Relaxed structures: Pm-3n V3Sb(100) on Pna21 BeSiN2(010)

1 cell of V3Sb(100) on 1 of BeSiN2(010), with [001] along [001]; the film is strained by +1.5% and −4.6% in the plane and +1.2% along its normal. The learned potential PET-MAD placed the film on the substrate, for up to three pairs of terminations. DFT then relaxed up to 6 Å on each side of the interface, with the rest of the substrate held and the rest of the film rigid, and the same atoms of each slab alone.

The interface (12 Be, 24 N, 5 Sb, 12 Si and 15 V atoms), relaxed in r2SCAN+rVV10:
68
Lattice="4.6722 0 0 0 4.9695 0 0 0 43.2" pbc="T T F"
N 0.585 2.895 7.395
N 2.971 4.52 7.461
Si 2.186 3.055 7.623
Be 4.576 4.339 7.617
Be 0.004 2.042 8.735
N 0.595 0.374 8.835
Si 2.341 0.424 8.806
N 2.92 2.042 8.783
N 0.569 2.905 10.287
Be 2.33 2.905 10.308
Si 0.003 4.543 10.277
N 2.925 4.585 10.252
N 0.564 0.425 11.68
Be 2.338 0.41 11.693
Si 0.003 2.063 11.694
N 2.926 2.091 11.711
N 0.59 2.878 13.112
Si 2.339 2.907 13.129
N 2.9 4.547 13.147
Be 0.002 4.559 13.13
N 2.9 2.062 14.545
N 0.59 0.394 14.58
Si 2.339 0.422 14.563
Be 0.002 2.075 14.562
N 0.564 2.907 16.016
Be 2.338 2.895 15.999
Si 0.003 4.548 15.998
N 2.926 4.576 15.981
N 0.564 0.422 17.415
Be 2.338 0.41 17.431
Si 0.003 2.063 17.432
N 2.926 2.091 17.45
N 0.591 2.877 18.856
Si 2.339 2.908 18.863
N 2.904 4.548 18.881
Be 0.004 4.555 18.869
N 0.588 0.389 20.32
Si 2.337 0.431 20.285
Be 0.001 2.072 20.33
N 2.903 2.068 20.274
Be 2.329 2.912 21.723
Si 0.009 4.534 21.746
N 2.93 4.587 21.722
N 0.578 2.907 21.79
Be 2.269 0.58 22.96
N 0.615 0.428 23.122
N 2.947 2.081 23.072
Si 0.033 2.092 23.293
V 2.705 3.19 24.614
V 0.528 4.606 25.088
Sb 2.852 0.727 25.854
V 0.513 2.265 25.871
V 2.857 3.23 26.987
V 1.696 0.941 28.327
V 4.016 0.942 28.327
Sb 0.519 3.455 28.285
V 2.852 3.352 29.571
Sb 2.857 0.887 30.777
V 0.521 2.168 30.777
V 0.52 4.575 30.779
V 2.861 3.373 31.962
Sb 0.525 3.369 33.164
V 1.693 0.885 33.311
V 4.027 0.884 33.308
V 2.862 3.373 34.586
V 0.524 2.186 35.507
V 0.521 4.554 35.507
Sb 2.86 0.887 35.942

The slab of Pna21 BeSiN2(010) alone (12 Be, 24 N and 12 Si atoms), relaxed in r2SCAN+rVV10:
48
Lattice="4.6722 0 0 0 4.9695 0 0 0 28.8" pbc="T T F"
N 0.585 2.895 6.516
N 2.971 4.52 6.582
Si 2.186 3.055 6.744
Be 4.576 4.339 6.738
Si 2.341 0.424 7.928
Be 0.004 2.042 7.856
N 2.92 2.042 7.904
N 0.595 0.374 7.956
N 0.569 2.905 9.408
Be 2.33 2.905 9.429
Si 0.003 4.543 9.398
N 2.925 4.585 9.373
N 0.564 0.425 10.801
Be 2.338 0.41 10.814
Si 0.003 2.063 10.815
N 2.926 2.091 10.832
N 0.59 2.878 12.233
Si 2.339 2.907 12.25
N 2.9 4.547 12.268
Be 0.002 4.559 12.251
N 0.59 0.394 13.701
Si 2.339 0.422 13.684
Be 0.002 2.075 13.683
N 2.9 2.062 13.666
N 0.564 2.907 15.137
Be 2.338 2.895 15.12
Si 0.003 4.548 15.119
N 2.926 4.576 15.102
N 0.564 0.422 16.536
Be 2.338 0.41 16.552
Si 0.003 2.063 16.553
N 2.926 2.091 16.57
N 0.591 2.879 17.974
Si 2.342 2.907 17.992
N 2.902 4.547 18.001
Be 0.001 4.558 17.989
N 0.586 0.386 19.432
Si 2.34 0.427 19.411
N 2.906 2.067 19.401
Be 4.668 2.062 19.39
N 0.586 2.933 20.906
Si 0.005 4.555 20.887
N 2.928 4.593 20.852
Be 2.34 2.937 20.96
Be 2.244 0.629 22.085
Si 4.525 1.93 22.082
N 0.632 0.459 22.235
N 2.922 2.082 22.296

The strained slab of Pm-3n V3Sb(100) alone (5 Sb and 15 V atoms), relaxed in r2SCAN+rVV10:
20
Lattice="4.6722 0 0 0 4.9695 0 0 0 25.6" pbc="T T F"
V 2.803 3.494 7.18
Sb 2.836 1.009 8.116
V 0.499 2.336 8.344
V 0.499 4.652 8.344
V 2.831 3.494 9.398
V 1.677 1.009 10.691
V 3.986 1.01 10.691
Sb 0.496 3.494 10.778
V 2.831 3.493 12.03
Sb 2.832 1.008 13.206
V 0.496 2.289 13.205
V 0.495 4.697 13.207
V 2.836 3.494 14.391
Sb 0.5 3.49 15.593
V 1.668 1.007 15.739
V 4.002 1.005 15.736
V 2.837 3.494 17.015
V 0.499 2.308 17.935
V 0.496 4.676 17.936
Sb 2.835 1.008 18.37

The interface (12 Be, 24 N, 5 Sb, 12 Si and 15 V atoms), relaxed in r2SCAN+rVV10:
68
Lattice="4.6722 0 0 0 4.9695 0 0 0 43.2" pbc="T T F"
N 2.988 2.101 7.34
N 0.619 0.455 7.404
Be 4.55 1.942 7.548
Si 2.255 0.672 7.593
Be 2.351 2.931 8.694
Si 0.01 4.538 8.747
N 2.936 4.565 8.736
N 0.571 2.904 8.785
N 0.56 0.411 10.194
Si 0.004 2.058 10.219
N 2.931 2.089 10.232
Be 2.334 0.413 10.253
N 0.593 2.878 11.626
Si 2.339 2.907 11.64
Be 0.002 4.559 11.641
N 2.9 4.547 11.658
N 0.59 0.394 13.091
Si 2.339 0.422 13.074
Be 0.002 2.075 13.073
N 2.9 2.062 13.056
N 0.564 2.907 14.527
Be 2.338 2.895 14.511
Si 0.003 4.548 14.51
N 2.926 4.576 14.492
N 0.564 0.422 15.926
Be 2.338 0.41 15.942
Si 0.003 2.063 15.943
N 2.926 2.091 15.961
N 0.59 2.878 17.362
Si 2.339 2.907 17.379
N 2.9 4.547 17.397
Be 0.002 4.559 17.38
N 0.591 0.394 18.826
Si 2.341 0.424 18.814
N 2.901 2.064 18.8
Be 4.671 2.07 18.798
N 0.561 2.895 20.24
Si 4.671 4.534 20.228
N 2.926 4.577 20.23
Be 2.336 2.9 20.276
Si 4.66 2.045 21.642
N 0.57 0.409 21.663
Be 2.345 0.426 21.711
N 2.926 2.086 21.737
Be 4.582 4.443 22.93
N 0.613 2.894 23.009
N 2.93 4.56 23.084
Si 2.391 2.9 23.252
V 0.373 1.695 24.62
V 2.873 0.223 24.93
V 2.849 2.63 25.82
Sb 0.515 4.172 25.837
V 0.518 1.665 26.945
Sb 2.854 1.458 28.266
V 1.675 3.965 28.316
V 4.036 3.967 28.318
V 0.515 1.554 29.566
V 2.858 0.331 30.762
V 2.857 2.738 30.764
Sb 0.522 4.019 30.763
V 0.526 1.536 31.947
Sb 2.862 1.531 33.149
V 1.691 4.016 33.293
V 4.03 4.018 33.296
V 0.526 1.535 34.571
V 2.861 0.349 35.492
V 2.858 2.717 35.492
Sb 0.524 4.019 35.927

The slab of Pna21 BeSiN2(010) alone (12 Be, 24 N and 12 Si atoms), relaxed in r2SCAN+rVV10:
48
Lattice="4.6722 0 0 0 4.9695 0 0 0 28.8" pbc="T T F"
N 2.988 2.101 6.515
N 0.619 0.455 6.579
Be 4.55 1.942 6.723
Si 2.255 0.672 6.768
Be 2.351 2.931 7.869
Si 0.01 4.538 7.922
N 2.936 4.565 7.911
N 0.571 2.904 7.96
N 0.56 0.411 9.369
Be 2.334 0.413 9.428
Si 0.004 2.058 9.394
N 2.931 2.089 9.407
N 0.593 2.878 10.801
Si 2.339 2.907 10.815
N 2.9 4.547 10.833
Be 0.002 4.559 10.816
Si 2.339 0.422 12.249
Be 0.002 2.075 12.248
N 2.9 2.062 12.232
N 0.59 0.394 12.267
N 0.564 2.907 13.702
Be 2.338 2.895 13.686
Si 0.003 4.548 13.685
N 2.926 4.576 13.667
N 0.564 0.422 15.101
Be 2.338 0.41 15.118
Si 0.003 2.063 15.119
N 2.926 2.091 15.136
N 0.59 2.878 16.537
Si 2.339 2.907 16.554
N 2.9 4.547 16.572
Be 0.002 4.559 16.555
N 0.59 0.394 18.002
Si 2.339 0.42 17.991
Be 0.002 2.072 17.989
N 2.901 2.062 17.971
N 0.559 2.896 19.437
Be 2.333 2.899 19.392
Si 0.002 4.544 19.416
N 2.926 4.573 19.401
N 0.573 0.42 20.848
Be 2.347 0.443 20.94
Si 0.012 2.054 20.89
N 2.934 2.077 20.9
Si 2.256 3.152 22.052
Be 4.553 4.436 22.102
N 0.62 2.939 22.231
N 2.987 4.583 22.302

The interface (12 Be, 24 N, 5 Sb, 12 Si and 15 V atoms), relaxed in r2SCAN+rVV10:
68
Lattice="4.6722 0 0 0 4.9695 0 0 0 43.2" pbc="T T F"
N 0.585 2.895 7.105
N 2.971 4.52 7.171
Si 2.186 3.055 7.334
Be 4.576 4.339 7.327
Be 0.004 2.042 8.445
N 0.595 0.374 8.545
Si 2.341 0.424 8.517
N 2.92 2.042 8.493
N 0.569 2.905 9.997
Be 2.33 2.905 10.018
Si 0.003 4.543 9.987
N 2.925 4.585 9.962
N 0.564 0.425 11.39
Be 2.338 0.41 11.403
Si 0.003 2.063 11.404
N 2.926 2.091 11.421
N 0.59 2.878 12.822
Si 2.339 2.907 12.839
Be 0.002 4.559 12.84
N 2.9 4.547 12.857
N 0.59 0.394 14.29
Si 2.339 0.422 14.273
Be 0.002 2.075 14.272
N 2.9 2.062 14.255
N 0.564 2.907 15.726
Be 2.338 2.895 15.71
Si 0.003 4.548 15.708
N 2.926 4.576 15.691
N 0.564 0.422 17.125
Be 2.338 0.41 17.141
Si 0.003 2.063 17.142
N 2.926 2.091 17.16
N 0.586 2.878 18.564
Si 2.335 2.906 18.583
N 2.901 4.546 18.586
Be 4.672 4.557 18.564
N 0.579 0.39 19.983
Si 2.327 0.427 19.987
N 2.891 2.069 20.011
Be 4.666 2.07 20.023
Si 0.001 4.559 21.423
N 2.923 4.587 21.426
N 0.557 2.929 21.492
Be 2.314 2.924 21.512
Be 2.236 0.584 22.628
N 0.631 0.464 22.729
Si 0.015 2.063 22.931
N 2.924 2.064 22.952
V 2.972 2.283 24.904
Sb 4.218 4.776 25.146
V 0.632 2.343 25.367
V 1.863 4.773 26.366
Sb 1.979 2.285 27.649
V 4.295 0.997 27.687
V 4.296 3.582 27.689
V 1.924 4.771 28.822
V 0.763 2.286 30.129
V 3.102 2.284 30.127
Sb 4.268 4.77 30.128
V 1.932 4.772 31.378
V 4.266 0.999 32.597
Sb 1.93 2.287 32.558
V 4.267 3.576 32.597
V 1.932 4.773 33.864
V 0.903 2.287 35.055
V 2.96 2.287 35.051
Sb 4.268 4.771 35.141
V 1.93 4.777 36.154

The strained slab of Pm-3n V3Sb(100) alone (5 Sb and 15 V atoms), relaxed in r2SCAN+rVV10:
20
Lattice="4.6722 0 0 0 4.9695 0 0 0 25.6" pbc="T T F"
Sb 4.196 4.734 7.118
V 3.176 2.246 7.647
V 0.545 2.252 7.646
V 1.86 4.734 8.646
V 4.197 0.937 9.82
V 4.196 3.562 9.82
Sb 1.86 2.25 9.953
V 1.86 4.734 11.056
V 0.692 2.25 12.359
V 3.03 2.247 12.358
Sb 4.196 4.733 12.359
V 1.861 4.736 13.608
V 4.194 0.962 14.827
Sb 1.859 2.251 14.788
V 4.195 3.539 14.827
V 1.86 4.737 16.094
V 0.832 2.251 17.285
V 2.888 2.251 17.281
Sb 4.196 4.734 17.371
V 1.859 4.74 18.384
